Relaxed structures from a DFT study of interstitial O in a stack of amorphous HfO2 between TiN(001) electrodes with 5.2 more O per nm²

They can include metastable forms and reference structures, such as a clean host or a free molecule. Learned potentials proposed many of the starting structures, and made any amorphous part.

A periodic cell (Hf53N65O119Ti65), relaxed in r2SCAN:
302
Lattice="10.79 0 0 0 10.79 0 0.7237 -0.3621 28.615" pbc="T T T"
Ti 10.03 3.112 0.036
Ti 2.492 8.158 0.042
N 2.238 10.3 0.048
Ti 4.347 10.647 0.016
Ti 3.506 4.03 0.055
N 9.673 5.227 0.107
N 7.2 6.907 0.14
N 6.344 0.272 0.238
N 3.946 1.959 0.193
N 1.366 3.51 0.172
N 5.541 4.435 0.206
N 2.988 6.127 0.162
N 0.537 7.688 0.177
N 4.754 8.589 0.216
N 8.83 9.351 0.15
N 10.251 1.125 0.271
N 7.96 2.78 0.268
Ti 10.457 1.045 2.191
N 1.772 1.506 2.197
Ti 3.892 1.929 2.241
N 10.072 3.169 2.219
Ti 1.371 3.519 2.235
N 3.444 4.01 2.205
N 7.601 4.839 2.226
N 0.945 5.65 2.208
N 5.106 6.504 2.217
N 9.252 7.321 2.214
Ti 0.488 7.785 2.213
N 2.595 8.178 2.182
Ti 4.708 8.586 2.234
N 6.78 8.986 2.221
Ti 8.864 9.396 2.193
Ti 2.132 10.282 2.157
N 4.267 10.647 2.203
Ti 6.382 0.291 2.257
N 8.398 0.674 2.266
N 5.936 2.343 2.263
Ti 7.969 2.752 2.272
Ti 5.539 4.407 2.271
Ti 9.666 5.266 2.256
Ti 2.998 6.084 2.253
Ti 7.214 6.914 2.265
N 0.113 9.821 2.276
Ti 10.082 3.156 4.338
N 1.365 3.582 4.349
Ti 3.438 3.997 4.325
N 9.668 5.248 4.343
Ti 0.944 5.657 4.334
N 3.021 6.079 4.334
N 7.18 6.913 4.337
N 0.532 7.744 4.343
Ti 2.605 8.172 4.34
N 4.683 8.577 4.341
N 2.191 10.238 4.319
Ti 4.258 10.646 4.324
N 6.344 0.268 4.378
Ti 8.423 0.682 4.39
N 10.492 1.099 4.361
Ti 1.775 1.507 4.359
N 3.854 1.925 4.358
Ti 5.935 2.326 4.384
N 8.004 2.752 4.377
N 5.516 4.413 4.358
Ti 7.6 4.825 4.36
Ti 5.095 6.502 4.356
Ti 9.258 7.339 4.377
Ti 6.758 9 4.362
N 8.835 9.404 4.354
Ti 0.115 9.832 4.394
Ti 5.517 4.365 6.445
Ti 3.003 6.042 6.423
Ti 7.194 6.913 6.424
Ti 4.683 8.608 6.434
Ti 6.314 0.272 6.5
N 8.416 0.684 6.521
Ti 10.503 1.12 6.485
N 1.779 1.521 6.508
Ti 3.849 1.923 6.484
N 5.93 2.329 6.519
Ti 8.017 2.741 6.48
N 10.086 3.171 6.483
Ti 1.374 3.572 6.453
N 3.442 3.991 6.483
N 7.596 4.827 6.492
Ti 9.683 5.229 6.45
N 0.948 5.662 6.483
N 5.099 6.485 6.461
N 9.255 7.336 6.507
Ti 0.531 7.753 6.459
N 2.608 8.16 6.479
N 6.748 8.988 6.513
Ti 8.801 9.424 6.478
N 10.911 9.827 6.519
Ti 2.222 10.268 6.463
N 4.268 10.649 6.467
N 10.531 1.117 8.544
N 3.832 1.933 8.527
N 7.996 2.761 8.532
N 5.557 4.376 8.527
N 9.648 5.256 8.494
N 3.01 6.041 8.466
Ti 5.114 6.444 8.54
N 7.185 6.903 8.472
N 4.655 8.563 8.537
N 2.215 10.25 8.52
N 6.328 0.257 8.6
N 1.386 3.593 8.57
N 0.548 7.774 8.557
Ti 2.656 8.156 8.632
N 8.799 9.405 8.572
Ti 7.635 4.84 8.702
Ti 0.967 5.643 8.739
Ti 9.208 7.368 8.669
Ti 10.945 9.859 8.683
Ti 8.421 0.679 8.846
Ti 1.775 1.544 8.848
Ti 5.943 2.328 8.83
Ti 6.673 8.945 8.805
Ti 10.074 3.174 8.901
Ti 3.428 3.995 8.879
Ti 4.237 -0.075 9.036
O 5.079 6.16 10.365
O 0.69 5.807 10.504
O 2.663 7.993 10.503
O 0.273 9.816 10.539
O 8.634 0.854 10.57
O 5.705 2.444 10.614
O 9.976 3.426 10.605
O 7.65 4.928 10.588
O 9.342 7.382 10.572
O 6.412 8.558 10.607
O 4.156 0.232 10.731
O 1.856 1.501 10.72
O 3.701 3.873 10.656
Hf 5.791 4.428 11.342
Hf 0.661 7.861 11.303
Hf 9.638 5.251 11.611
Hf 4.386 7.609 11.608
Hf 7.965 8.452 11.94
Hf 3.748 2.043 11.967
Hf 0.992 0.219 12.097
O 7.391 10.405 12.403
Hf 8.439 1.375 12.496
O 7.286 2.955 12.557
O 5.486 6.109 12.738
O 10.914 6.564 12.716
O 9.768 8.916 12.693
O 1.618 9.142 12.651
O 8.316 6.499 12.826
O 2.985 6.82 12.848
O 10.441 1.394 12.986
O 2.399 3.474 13.029
O 4.845 3.658 13.029
O 4.541 9.027 12.967
O 2.55 0.866 13.17
O 9.996 4.169 13.186
O 4.982 1.164 13.572
O 6.991 8.302 13.733
Hf 3.382 5.161 13.919
Hf 6.109 10.145 14.017
Hf 0.692 3.305 14.129
Hf 9.771 7.461 14.152
Hf 2.838 8.626 14.251
Hf 6.282 2.813 14.423
Hf 6.653 6.325 14.429
O 7.521 1.106 14.457
O 7.404 4.488 14.704
O 1.615 4.958 14.973
O 0.823 7.821 14.966
Hf 3.335 0.958 15.191
O 4.928 5.225 15.238
O 4.396 9.863 15.236
O 1.892 10.136 15.248
O 3.222 7.012 15.47
O 9.269 8.9 15.501
O 1.723 2.12 15.579
O 8.559 6.49 15.554
O 10.109 0.675 15.847
O 10.18 3.334 15.818
O 4.777 2.405 15.863
O 6.852 9.941 15.985
O 6.194 7.339 16.185
Hf 11.015 9.58 16.277
O 7.399 2.725 16.424
Hf 8.718 4.534 16.361
Hf 8.215 0.734 16.514
Hf 1.389 6.5 16.538
Hf 11.168 2.019 17.144
Hf 4.579 6.392 17.075
Hf 7.905 8.222 17.051
O 3.562 0.43 17.182
O 10.5 5.546 17.162
Hf 5.095 9.809 17.288
O 0.663 8.065 17.526
Hf 5.699 2.758 17.683
O 4.019 8.24 17.678
O 9 9.9 17.744
O 0.793 0.078 17.836
O 5.796 4.766 17.839
O 6.461 0.784 17.867
O 2.747 5.8 17.866
O 9.363 1.681 18.117
O 8.444 4.326 18.327
O 8.19 6.688 18.296
O 6.521 8.869 18.484
O 1.753 2.23 18.608
Hf 2.652 0.414 19.003
Hf 9.968 5.888 19.093
O 4.537 2.037 19.199
O 10.704 3.936 19.42
O 4.932 6.474 19.361
O 4.56 10.23 19.42
Hf 10.096 10.491 19.402
O 6.848 2.822 19.587
Hf 6.881 5.483 19.586
Hf 8.902 2.856 19.837
Hf 6.314 0.635 19.935
O 9.697 8.361 19.855
Hf 2.932 6.088 19.993
O 0.933 6.527 19.988
O 1.329 9.902 19.963
O 2.963 4.095 20.105
O 8.338 0.65 20.307
Hf 5.247 8.349 20.263
O 10.603 1.515 20.458
Hf 1.296 2.956 20.616
O 8.677 5.061 20.619
O 7.148 7.281 20.585
O 2.696 1.331 20.816
O 3.058 7.997 20.766
Hf 4.457 3 20.998
Hf 0.791 8.316 21.043
O 6.461 9.734 21.223
O 5.657 4.614 21.301
O 10.165 9.895 21.549
Hf 8.494 8.486 21.589
O 5.594 1.42 21.675
O 8.891 2.872 21.953
O 11.344 4.299 22.022
O 2.992 5.883 22.131
O 9.853 7.129 22.144
O 5.215 7.373 22.142
Hf 9.569 0.959 22.331
O 3.917 9.944 22.358
O 2.95 2.998 22.483
Hf 9.411 4.968 22.648
Hf 2.754 0.778 22.8
O 8.138 10.321 22.914
O 0.693 1.382 22.954
Hf 3.484 7.842 23.047
O 1.412 8.394 22.987
Hf 5.843 -0.158 23.103
Hf 5.827 5.502 23.165
O 7.676 5.886 23.2
Hf 1.978 4.727 23.445
O 4.339 1.182 23.98
O 10.851 5.721 24.183
O 6.265 3.677 24.27
O 9.236 3.871 24.425
O 6.585 9.125 24.378
O 1.964 0.076 24.541
O 6.863 0.997 24.479
O 9.424 1.179 24.516
O 3.802 4.423 24.474
O 9.637 8.846 24.525
O 2.374 6.613 24.579
O 4.922 6.737 24.551
Hf 11.203 7.717 24.674
O 4.015 9.071 24.67
O 1.173 3.354 24.841
Hf 11.354 1.476 25.136
Hf 8.279 10.168 25.107
Hf 7.796 2.644 25.22
Hf 4.634 2.716 25.274
Hf 10.448 4.612 25.941
Hf 5.591 8.252 25.88
Hf 3.636 5.812 26.047
Hf 3.02 10.051 26.088
O 1.224 8.829 26.248
O 3.463 1.39 26.529
O 6.158 2.563 26.584
O 10.151 6.678 26.579
O 8.45 4.236 26.749
O 7.485 8.796 26.725
O 9.863 10.414 26.697
O 8.017 1.13 26.816
O 10.619 2.678 26.801
O 1.663 5.252 26.759
O 5.683 6.295 26.812
O 3.578 7.824 26.824
O 5.045 10.073 26.793
O 1.41 0.455 26.888
O 4.059 3.956 26.871
Ti 11.238 9.747 27.73
Ti 2.625 1.261 28.242
Ti 6.687 1.976 28.237
Ti 8.987 0.431 28.284
Ti 10.018 6.906 28.369
Ti 8.282 4.464 28.529
Ti 7.549 8.595 28.539
Ti 1.665 5.257 28.584
Ti 5.878 6.159 28.597

A periodic cell (Hf53N65O119Ti65), relaxed in r2SCAN:
302
Lattice="10.79 0 0 0 10.79 0 0.7237 -0.3621 28.615" pbc="T T T"
Ti 0.988 5.521 0.007
N 2.133 10.171 0.043
Ti 4.329 10.65 0.034
N 3.88 1.906 0.142
Ti 10.07 3.081 0.054
N 9.714 5.178 0.116
Ti 2.505 8.146 0.057
N 8.838 9.316 0.082
N 6.327 0.248 0.217
N 10.433 1.047 0.232
N 1.368 3.504 0.212
N 2.997 5.982 0.161
N 7.313 6.796 0.248
N 0.544 7.664 0.186
N 8.019 2.691 0.27
N 5.648 4.345 0.267
N 4.71 8.591 0.263
Ti 6.389 0.212 2.231
N 8.422 0.614 2.235
N 1.785 1.455 2.188
Ti 3.909 1.933 2.214
N 5.95 2.284 2.239
N 10.09 3.112 2.226
N 3.471 3.953 2.228
Ti 5.531 4.37 2.238
N 7.631 4.769 2.247
N 0.967 5.599 2.213
Ti 3.049 5.976 2.207
N 5.128 6.443 2.183
Ti 7.22 6.871 2.231
N 9.275 7.267 2.227
Ti 0.505 7.721 2.226
N 2.612 8.108 2.181
Ti 4.735 8.501 2.199
N 6.787 8.927 2.203
Ti 8.855 9.343 2.204
Ti 2.146 10.196 2.217
N 4.268 10.609 2.193
Ti 10.453 0.99 2.253
Ti 7.984 2.671 2.28
Ti 1.421 3.513 2.252
Ti 9.694 5.204 2.285
N 0.116 9.758 2.26
Ti 1.793 1.454 4.327
N 3.869 1.877 4.343
Ti 10.09 3.115 4.336
Ti 0.962 5.612 4.339
N 3.044 6.022 4.324
N 7.191 6.859 4.341
N 0.546 7.69 4.347
Ti 2.628 8.111 4.339
N 4.696 8.52 4.334
N 8.841 9.349 4.345
N 2.203 10.182 4.327
Ti 4.275 10.597 4.311
N 6.354 0.214 4.365
Ti 8.422 0.628 4.385
N 10.501 1.043 4.365
Ti 5.941 2.277 4.377
N 8.014 2.697 4.378
N 1.383 3.535 4.361
Ti 3.467 3.944 4.366
N 5.53 4.359 4.359
Ti 7.61 4.77 4.365
N 9.683 5.196 4.357
Ti 5.117 6.443 4.383
Ti 9.267 7.278 4.379
Ti 6.76 8.937 4.376
Ti 0.126 9.769 4.387
Ti 3.012 5.991 6.43
Ti 7.203 6.87 6.434
Ti 4.693 8.557 6.438
Ti 2.232 10.218 6.45
Ti 6.325 0.221 6.493
N 8.424 0.635 6.521
Ti 10.513 1.076 6.469
N 1.792 1.473 6.498
Ti 3.859 1.873 6.484
N 5.94 2.279 6.516
Ti 8.025 2.682 6.482
N 10.095 3.123 6.486
Ti 1.385 3.525 6.457
N 3.453 3.942 6.5
Ti 5.531 4.319 6.455
N 7.606 4.778 6.498
Ti 9.694 5.174 6.453
N 0.958 5.613 6.489
N 5.11 6.435 6.465
N 9.264 7.289 6.51
Ti 0.542 7.705 6.458
N 2.618 8.111 6.476
N 6.755 8.941 6.518
Ti 8.809 9.382 6.472
N 10.921 9.778 6.514
N 4.277 10.6 6.457
N 10.539 1.073 8.539
N 3.841 1.886 8.523
N 8.003 2.714 8.535
N 5.565 4.331 8.542
N 9.655 5.214 8.502
N 3.014 5.998 8.473
Ti 5.121 6.399 8.535
N 7.191 6.86 8.483
N 4.66 8.52 8.537
N 2.223 10.21 8.512
N 6.333 0.212 8.603
N 1.391 3.546 8.571
N 0.557 7.731 8.56
Ti 2.664 8.109 8.626
N 8.807 9.363 8.567
Ti 7.643 4.796 8.701
Ti 0.972 5.604 8.747
Ti 9.21 7.329 8.665
Ti 10.955 9.817 8.672
Ti 8.435 0.632 8.846
Ti 5.952 2.279 8.838
Ti 6.672 8.905 8.79
Ti 1.776 1.497 8.85
Ti 10.08 3.131 8.909
Ti 3.432 3.949 8.859
Ti 4.24 10.674 9.037
O 5.062 6.132 10.37
O 0.691 5.778 10.516
O 2.667 7.969 10.504
O 0.283 9.786 10.532
O 8.657 0.807 10.575
O 5.707 2.406 10.622
O 9.974 3.401 10.612
O 3.697 3.829 10.648
O 7.646 4.897 10.592
O 9.343 7.364 10.576
O 6.395 8.529 10.612
O 4.151 0.199 10.734
O 1.851 1.469 10.721
Hf 5.777 4.408 11.323
Hf 0.669 7.836 11.292
Hf 9.625 5.245 11.598
Hf 4.394 7.598 11.6
Hf 7.953 8.447 11.93
Hf 3.741 2.015 11.952
Hf 0.974 0.196 12.096
O 7.355 10.4 12.399
Hf 8.432 1.35 12.491
O 7.284 2.927 12.559
O 5.481 6.098 12.734
O 10.892 6.569 12.72
O 9.745 8.937 12.698
O 1.606 9.125 12.651
O 8.301 6.501 12.819
O 2.981 6.812 12.851
O 10.438 1.394 12.991
O 2.388 3.456 13.018
O 4.836 3.647 13.023
O 4.539 9.007 12.986
O 2.539 0.841 13.169
O 9.979 4.176 13.184
O 4.97 1.155 13.576
O 7.001 8.304 13.746
Hf 3.371 5.145 13.903
Hf 6.093 10.136 14.021
Hf 0.672 3.292 14.101
Hf 9.739 7.475 14.143
Hf 2.824 8.629 14.248
Hf 6.272 2.798 14.406
Hf 6.631 6.329 14.427
O 7.512 1.095 14.463
O 7.375 4.488 14.689
O 1.605 4.949 14.961
O 0.793 7.828 14.967
Hf 3.315 0.958 15.187
O 4.899 5.248 15.241
O 4.375 9.876 15.247
O 1.871 10.13 15.264
O 3.192 7.033 15.482
O 9.243 8.905 15.516
O 1.702 2.119 15.564
O 8.529 6.492 15.554
O 10.151 3.314 15.79
O 10.084 0.666 15.854
O 4.751 2.419 15.856
O 6.821 9.959 16.008
O 6.167 7.357 16.188
Hf 8.699 4.527 16.332
Hf 10.991 9.574 16.293
O 7.365 2.738 16.422
Hf 8.189 0.749 16.521
Hf 1.357 6.49 16.506
Hf 7.872 8.247 17.048
Hf 11.147 2.018 17.117
O 10.47 5.526 17.125
Hf 4.548 6.423 17.07
O 3.533 0.457 17.197
Hf 5.063 9.84 17.303
O 0.574 8.026 17.531
Hf 5.659 2.792 17.668
O 3.982 8.272 17.688
O 0.766 0.088 17.844
O 8.957 9.93 17.757
O 6.439 0.825 17.892
O 5.747 4.797 17.855
O 2.712 5.828 17.86
O 9.345 1.715 18.116
O 8.401 4.366 18.305
O 8.163 6.738 18.319
O 6.48 8.891 18.499
O 1.735 2.255 18.588
Hf 2.619 0.433 19.023
Hf 9.947 5.935 19.046
O 4.52 2.08 19.215
Hf 10.042 -0.242 19.412
O 10.679 3.981 19.387
O 4.909 6.522 19.379
O 4.538 10.273 19.438
O 6.801 2.91 19.621
Hf 6.854 5.521 19.596
Hf 8.872 2.914 19.825
O 9.627 8.437 19.879
Hf 6.27 0.71 19.953
Hf 2.891 6.169 19.969
O 0.889 6.594 19.974
O 1.272 9.943 19.977
O 2.954 4.165 20.102
O 8.295 0.743 20.299
Hf 5.242 8.4 20.269
O 10.578 1.577 20.468
Hf 1.282 3.013 20.549
O 8.676 5.129 20.597
O 7.109 7.336 20.617
O 2.634 1.365 20.829
O 3.055 8.078 20.758
Hf 4.465 3.105 20.989
Hf 0.709 8.362 21.055
O 6.434 9.804 21.248
O 5.656 4.7 21.342
Hf 8.452 8.538 21.62
O 10.105 9.968 21.566
O 5.542 1.508 21.717
O 8.887 2.962 21.944
O 0.562 4.331 21.992
O 2.894 5.974 22.074
O 9.861 7.207 22.136
O 5.179 7.428 22.224
Hf 9.576 1.066 22.34
O 3.89 10.025 22.386
O 2.996 3.026 22.503
Hf 9.417 5.039 22.635
Hf 2.7 0.833 22.822
O 8.109 -0.287 22.924
O 0.695 1.414 23.006
Hf 3.393 7.922 22.985
O 1.35 8.454 22.99
Hf 5.826 -0.045 23.115
Hf 5.872 5.653 23.216
O 7.736 6.032 23.179
Hf 1.985 4.75 23.395
O 4.232 1.177 24.125
O 10.883 5.776 24.165
O 6.428 3.827 24.278
O 3.951 4.547 24.301
O 6.608 9.256 24.315
O 9.261 3.956 24.418
O 6.762 1.207 24.494
O 9.431 1.309 24.538
O 2.417 6.659 24.53
O 9.631 8.917 24.529
O 1.893 -0.002 24.566
Hf 11.168 7.757 24.702
O 3.964 9.021 24.66
O 1.181 3.394 24.806
O 5.145 6.714 24.799
Hf 4.848 2.822 25.045
Hf 8.333 10.323 25.072
Hf 11.41 1.496 25.216
Hf 7.892 2.753 25.292
Hf 5.661 8.405 25.822
Hf 10.499 4.638 25.947
Hf 3.572 5.734 25.996
Hf 2.93 9.901 26.097
O 1.214 8.81 26.334
O 3.574 3.436 26.532
O 10.156 6.675 26.579
O 10.176 -0.173 26.696
O 6.023 2.581 26.689
O 7.575 9.268 26.667
O 2.168 0.955 26.788
O 8.049 1.181 26.788
O 10.667 2.699 26.808
O 8.489 4.204 26.782
O 1.65 5.265 26.76
O 3.687 7.686 26.843
O 4.902 10.155 26.781
O 5.299 5.092 26.945
O 6.666 7.12 27.043
Ti 11.287 9.598 27.988
Ti 4.42 3.607 28.139
Ti 9.068 0.37 28.22
Ti 6.772 1.891 28.277
Ti 7.489 8.463 28.322
Ti 5.924 6.056 28.394
Ti 10.071 6.835 28.398
Ti 2.474 1.159 28.609
Ti 8.372 4.387 28.602

A periodic cell (Hf53N65O118Ti65), relaxed in r2SCAN:
301
Lattice="10.79 0 0 0 10.79 0 0.7237 -0.3621 28.615" pbc="T T T"
Ti 10.005 3.098 0.044
Ti 0.894 5.607 0.044
Ti 2.472 8.154 0.035
N 2.186 10.278 0.005
Ti 3.47 3.997 0.091
N 9.637 5.222 0.088
N 2.966 6.112 0.118
N 7.155 6.892 0.097
N 8.797 9.329 0.146
N 6.31 0.241 0.215
N 3.907 1.933 0.188
N 7.942 2.763 0.247
N 1.327 3.499 0.168
N 5.508 4.435 0.188
N 0.497 7.694 0.168
N 4.718 8.55 0.185
N 10.252 1.103 0.259
Ti 6.349 0.263 2.243
N 8.369 0.656 2.233
Ti 10.431 1.026 2.198
N 1.746 1.489 2.171
Ti 3.864 1.907 2.227
N 5.908 2.325 2.222
N 10.042 3.153 2.198
Ti 1.337 3.498 2.227
N 3.416 3.993 2.192
Ti 5.518 4.405 2.245
N 7.57 4.826 2.196
Ti 9.62 5.254 2.24
N 0.915 5.638 2.184
Ti 2.991 6.077 2.229
N 5.076 6.488 2.175
Ti 7.164 6.9 2.238
N 9.219 7.307 2.186
Ti 0.462 7.78 2.202
N 2.566 8.162 2.161
Ti 4.679 8.558 2.208
N 6.747 8.968 2.194
Ti 8.829 9.377 2.187
Ti 2.106 10.263 2.159
N 4.237 10.626 2.176
Ti 7.944 2.733 2.253
N 0.082 9.805 2.255
N 10.465 1.084 4.344
Ti 1.753 1.494 4.343
N 3.829 1.91 4.34
Ti 10.055 3.145 4.314
N 1.339 3.568 4.333
Ti 3.413 3.983 4.3
N 5.491 4.399 4.335
Ti 7.574 4.811 4.336
N 9.64 5.234 4.325
Ti 0.918 5.644 4.302
N 2.996 6.065 4.312
Ti 5.069 6.486 4.34
N 7.152 6.898 4.311
N 0.505 7.73 4.326
Ti 2.58 8.155 4.317
N 4.656 8.561 4.316
Ti 6.73 8.984 4.343
N 8.807 9.389 4.335
N 2.165 10.222 4.299
Ti 4.237 10.63 4.302
N 6.317 0.253 4.356
Ti 8.392 0.665 4.371
Ti 5.908 2.311 4.362
N 7.977 2.738 4.354
Ti 9.23 7.323 4.357
Ti 10.875 9.816 4.377
Ti 1.348 3.561 6.429
Ti 5.496 4.352 6.422
Ti 9.66 5.212 6.428
Ti 2.979 6.029 6.401
N 5.075 6.471 6.437
Ti 7.169 6.901 6.401
Ti 0.51 7.741 6.438
Ti 4.657 8.593 6.412
Ti 2.198 10.252 6.436
N 4.245 10.635 6.448
Ti 6.291 0.259 6.471
N 8.393 0.67 6.503
Ti 10.48 1.108 6.46
N 1.758 1.509 6.493
Ti 3.829 1.911 6.46
N 5.908 2.316 6.501
Ti 7.994 2.728 6.455
N 10.063 3.159 6.463
N 3.42 3.978 6.466
N 7.573 4.814 6.473
N 0.923 5.65 6.461
N 9.231 7.323 6.487
N 2.584 8.145 6.46
N 6.723 8.974 6.497
Ti 8.779 9.411 6.455
N 10.888 9.814 6.501
N 2.985 6.028 8.441
N 10.514 1.11 8.519
N 3.819 1.921 8.505
N 7.976 2.75 8.511
N 1.363 3.582 8.55
N 5.54 4.366 8.524
N 9.63 5.241 8.474
Ti 5.094 6.433 8.502
N 7.161 6.892 8.452
N 0.529 7.766 8.547
N 4.633 8.553 8.517
N 2.197 10.235 8.496
N 6.309 0.243 8.577
Ti 9.185 7.361 8.628
Ti 2.633 8.144 8.6
N 8.778 9.39 8.556
Ti 7.62 4.829 8.66
Ti 0.946 5.628 8.712
Ti 10.926 9.853 8.651
Ti 8.4 0.663 8.797
Ti 1.762 1.533 8.79
Ti 5.925 2.312 8.794
Ti 3.403 3.985 8.842
Ti 6.65 8.932 8.767
Ti 10.055 3.158 8.885
Ti 4.224 -0.097 8.988
O 5.026 6.165 10.346
O 8.644 0.837 10.528
O 0.67 5.799 10.486
O 2.654 7.977 10.496
O 11.055 9.825 10.522
O 5.689 2.429 10.604
O 9.954 3.414 10.601
O 3.684 3.867 10.632
O 7.636 4.933 10.564
O 9.325 7.365 10.557
O 6.372 8.537 10.605
O 4.164 0.193 10.7
O 1.891 1.496 10.691
Hf 5.774 4.445 11.261
Hf 0.648 7.869 11.259
Hf 9.63 5.253 11.566
Hf 4.395 7.651 11.562
Hf 3.783 2.007 11.857
Hf 7.957 8.431 11.894
Hf 1.026 0.226 12.055
Hf 8.495 1.354 12.434
O 7.408 10.396 12.366
O 7.348 2.932 12.529
O 1.607 9.144 12.63
O 5.483 6.095 12.705
O 10.922 6.578 12.691
O 9.749 8.914 12.672
O 8.312 6.493 12.817
O 3.03 6.857 12.9
O 10.489 1.415 12.959
O 2.407 3.451 12.976
O 4.878 3.643 12.985
O 4.556 9.046 12.969
O 2.604 0.843 13.136
O 10.013 4.213 13.187
O 5.029 1.158 13.534
O 7 8.301 13.714
Hf 3.434 5.108 13.79
Hf 6.138 10.153 13.967
Hf 0.715 3.339 14.087
Hf 9.773 7.464 14.106
Hf 2.852 8.658 14.23
Hf 6.342 2.779 14.337
O 7.584 1.095 14.421
Hf 6.628 6.351 14.406
O 7.351 4.512 14.705
O 1.706 4.997 14.934
O 0.822 7.837 14.952
Hf 3.354 0.985 15.128
O 4.845 5.358 15.213
O 4.434 9.91 15.239
O 1.911 10.167 15.245
O 1.764 2.159 15.547
O 9.285 8.915 15.468
O 8.559 6.503 15.559
O 3.223 7.267 15.664
O 10.165 0.687 15.822
O 4.812 2.438 15.806
O 10.221 3.347 15.798
O 6.899 9.97 15.953
O 6.21 7.386 16.195
Hf 8.737 4.533 16.316
Hf 11.031 9.577 16.264
O 7.455 2.727 16.389
Hf 8.268 0.75 16.468
Hf 1.413 6.524 16.498
Hf 7.958 8.229 16.997
Hf 11.219 2.021 17.101
O 10.511 5.554 17.145
Hf 4.596 6.434 17.079
O 3.566 0.472 17.164
Hf 5.156 9.938 17.224
O 0.601 8.046 17.525
Hf 5.722 2.804 17.604
O 5.868 4.795 17.739
O 9.066 9.926 17.697
O 0.824 0.074 17.847
O 6.485 0.836 17.83
O 2.754 5.897 17.897
O 4.239 8.307 17.923
O 9.411 1.711 18.094
O 8.499 4.374 18.296
O 8.168 6.747 18.374
O 6.655 9.009 18.429
O 1.759 2.242 18.613
Hf 2.65 0.421 18.999
Hf 9.999 5.926 19.061
O 4.579 2.127 19.154
O 4.986 6.387 19.32
O 4.606 10.351 19.37
Hf 10.103 10.529 19.384
O 10.737 3.996 19.452
O 6.879 2.951 19.571
Hf 6.905 5.437 19.576
Hf 8.945 2.897 19.803
Hf 6.328 0.705 19.913
Hf 5.33 8.405 19.899
O 9.583 8.459 19.887
Hf 2.976 6.143 20.021
O 0.973 6.647 20.034
O 1.357 9.835 20.001
O 2.96 4.159 20.098
O 8.341 0.694 20.261
O 10.623 1.539 20.446
Hf 1.31 2.981 20.64
O 8.701 5.119 20.608
O 2.741 1.363 20.806
O 6.932 7.283 20.756
O 3.53 7.971 20.88
Hf 4.456 3.036 20.961
Hf 0.592 8.348 21.137
O 6.397 9.742 21.176
O 5.656 4.63 21.369
O 5.632 1.491 21.647
Hf 8.371 8.588 21.603
O 10.14 9.964 21.576
O 8.928 2.918 21.917
O 0.616 4.364 22.024
O 3.099 5.933 22.146
O 9.751 7.209 22.143
Hf 9.593 1.018 22.35
O 3.933 9.983 22.436
O 2.992 3.054 22.472
Hf 9.422 4.971 22.67
Hf 2.785 0.821 22.817
O 0.725 1.466 22.921
O 8.108 10.386 22.861
Hf 3.428 7.894 23.038
O 1.413 8.342 23.004
Hf 5.878 -0.065 23.089
Hf 5.851 5.203 23.316
O 7.682 5.746 23.268
Hf 2.029 4.746 23.453
O 4.38 1.243 23.965
O 5.086 6.939 24.016
O 10.858 5.731 24.181
O 6.337 3.549 24.341
O 6.564 9.172 24.303
O 9.319 3.798 24.422
O 1.972 0.1 24.521
O 6.91 0.985 24.516
O 9.477 1.14 24.519
O 3.969 4.5 24.489
O 9.621 8.849 24.494
O 2.414 6.586 24.586
O 3.921 9.026 24.688
O 1.306 3.379 24.846
Hf 11.149 7.714 24.787
Hf 11.398 1.522 25.143
Hf 8.268 10.167 25.148
Hf 7.886 2.596 25.32
Hf 4.643 2.683 25.377
Hf 5.552 8.227 25.76
Hf 10.45 4.63 25.964
Hf 3.512 5.766 26.149
Hf 2.988 10.045 26.119
O 1.218 8.829 26.261
O 3.46 1.351 26.522
O 6.178 2.528 26.633
O 5.603 6.264 26.645
O 10.142 6.702 26.553
O 8.447 4.248 26.726
O 7.425 8.767 26.665
O 9.847 10.346 26.728
O 8.038 1.068 26.809
O 10.612 2.689 26.768
O 1.615 5.252 26.78
O 3.552 7.779 26.806
O 5.021 10.011 26.76
O 1.38 0.464 26.868
O 3.977 3.902 26.883
Ti 11.243 9.735 27.803
Ti 8.989 0.376 28.307
Ti 2.571 1.238 28.271
Ti 6.676 1.932 28.304
Ti 9.988 6.918 28.387
Ti 8.254 4.457 28.531
Ti 5.839 6.154 28.51
Ti 7.497 8.582 28.506
Ti 5.042 10.269 28.61
